Relaxed structures: Im-3m W(110) on Fm-3m HoS(100)

10 cells of W(110) on 5 of HoS(100), with [1-13] along [001]; the film is strained by +4.5% and +1.0% in the plane and −1.9% along its normal. The learned potential PET-MAD placed the film on the substrate, for up to three pairs of terminations. DFT then relaxed up to 6 Å on each side of the interface, with the rest of the substrate held and the rest of the film rigid, and the same atoms of each slab alone.

The interface (Ho25S25W60), relaxed in r2SCAN+rVV10:
110
Lattice="3.8588 3.8588 0 -11.5765 7.7177 0 0 0 38.4" pbc="T T F"
S -1.93 1.932 6.881
S 1.929 1.932 6.881
S -5.789 5.791 6.881
S -1.93 5.791 6.881
S -5.789 9.649 6.881
Ho 0 0.002 7.195
Ho -3.859 3.86 7.195
Ho 0 3.86 7.195
Ho -7.718 7.719 7.195
Ho -3.859 7.719 7.195
S -0.001 0.001 9.83
Ho -1.929 1.929 9.758
Ho 1.929 1.929 9.758
S -3.86 3.86 9.83
S -0.001 3.86 9.83
Ho -5.788 5.788 9.758
Ho -1.929 5.788 9.758
S -7.719 7.719 9.83
S -3.86 7.719 9.83
Ho -5.788 9.647 9.758
Ho 0 0 12.547
S -1.929 1.929 12.547
S 1.929 1.929 12.547
Ho -3.859 3.859 12.547
Ho 0 3.859 12.547
S -5.788 5.788 12.547
S -1.929 5.788 12.547
Ho -7.718 7.718 12.547
Ho -3.859 7.718 12.547
S -5.788 9.647 12.547
S 0.004 3.858 15.246
S -3.812 7.742 15.242
Ho -1.918 1.926 15.268
S -3.829 3.896 15.298
Ho -5.773 5.839 15.304
Ho -1.892 5.811 15.344
S -7.734 7.726 15.258
S -7.731 11.543 15.289
Ho 1.905 1.916 15.404
Ho -5.778 9.627 15.378
S -1.943 1.929 17.913
Ho 0.002 3.863 17.966
S -5.647 5.894 17.959
Ho -7.718 7.625 17.995
Ho -3.792 7.845 17.96
Ho 0.04 0.04 18.064
Ho -3.865 3.86 18.093
S -1.896 5.826 18.146
S -5.83 9.58 18.134
S 1.902 1.926 18.248
W -2.087 1.874 20.466
W -5.198 6.385 20.493
W 0.615 2.597 20.622
W -0.932 4.992 20.61
W -7.894 5.725 20.613
W -2.524 7.186 20.64
W -6.693 8.905 20.569
W -9.376 8.109 20.654
W 3.308 3.394 20.782
W -3.644 4.168 20.83
W -4.62 8.03 22.747
W 0.019 1.105 22.794
W -1.494 3.384 22.775
W 1.168 4.188 22.775
W -5.787 4.957 22.775
W -3.073 5.742 22.809
W -0.352 6.456 22.806
W -7.284 7.257 22.753
W -8.834 9.559 22.808
W -6.133 10.347 22.79
W -2.093 1.859 24.969
W 0.614 2.638 24.974
W 3.311 3.407 24.982
W -3.642 4.172 24.979
W -0.943 4.937 24.973
W -7.883 5.717 24.964
W -5.186 6.492 24.964
W -2.484 7.269 24.966
W -9.421 8.029 24.968
W -6.721 8.802 24.968
W 0.028 1.087 27.16
W -1.515 3.402 27.16
W 1.186 4.174 27.16
W -5.76 4.945 27.16
W -3.059 5.717 27.16
W -0.358 6.489 27.16
W -7.304 7.261 27.16
W -4.603 8.032 27.16
W -8.847 9.576 27.16
W -6.146 10.348 27.16
W -2.095 1.858 29.35
W 0.607 2.63 29.35
W 3.308 3.401 29.35
W -3.638 4.173 29.35
W -0.937 4.945 29.35
W -7.883 5.717 29.35
W -5.182 6.489 29.35
W -2.481 7.26 29.35
W -9.426 8.032 29.35
W -6.725 8.804 29.35
W 0.026 1.088 31.448
W -1.518 3.403 31.448
W 1.184 4.175 31.448
W -5.762 4.947 31.448
W -3.061 5.719 31.448
W -0.36 6.49 31.448
W -7.306 7.262 31.448
W -4.605 8.034 31.448
W -8.849 9.578 31.448
W -6.148 10.349 31.448

The strained slab of Im-3m W(110) alone (W60), relaxed in r2SCAN+rVV10:
60
Lattice="3.8588 3.8588 0 -11.5765 7.7177 0 0 0 24" pbc="T T F"
W -2.084 1.866 6.617
W 0.62 2.637 6.617
W 3.318 3.409 6.616
W -3.627 4.181 6.616
W -0.927 4.952 6.616
W -7.873 5.724 6.616
W -5.172 6.496 6.616
W -2.47 7.268 6.617
W -9.418 8.039 6.616
W -6.715 8.811 6.616
W 0.041 1.095 8.717
W -1.502 3.409 8.716
W 1.199 4.182 8.717
W -5.747 4.952 8.716
W -3.046 5.725 8.717
W -0.345 6.497 8.717
W -7.292 7.268 8.716
W -4.591 8.039 8.717
W -8.835 9.583 8.717
W -6.134 10.354 8.716
W -2.081 1.865 10.908
W 0.619 2.636 10.908
W 3.321 3.408 10.908
W -3.625 4.181 10.908
W -0.924 4.952 10.908
W -7.87 5.723 10.907
W -5.169 6.496 10.907
W -2.467 7.267 10.908
W -9.414 8.039 10.908
W -6.713 8.81 10.908
W 0.041 1.094 13.096
W -1.503 3.409 13.096
W 1.198 4.181 13.096
W -5.748 4.953 13.096
W -3.046 5.724 13.096
W -0.345 6.496 13.096
W -7.291 7.268 13.096
W -4.59 8.04 13.096
W -8.835 9.583 13.096
W -6.133 10.355 13.096
W -2.082 1.865 15.286
W 0.619 2.637 15.286
W 3.32 3.409 15.286
W -3.626 4.181 15.286
W -0.924 4.952 15.286
W -7.87 5.724 15.286
W -5.169 6.496 15.286
W -2.468 7.268 15.286
W -9.414 8.039 15.286
W -6.713 8.811 15.286
W 0.039 1.095 17.384
W -1.505 3.411 17.384
W 1.196 4.183 17.384
W -5.75 4.954 17.384
W -3.048 5.726 17.384
W -0.347 6.498 17.384
W -7.293 7.27 17.384
W -4.592 8.041 17.384
W -8.837 9.585 17.384
W -6.136 10.357 17.384
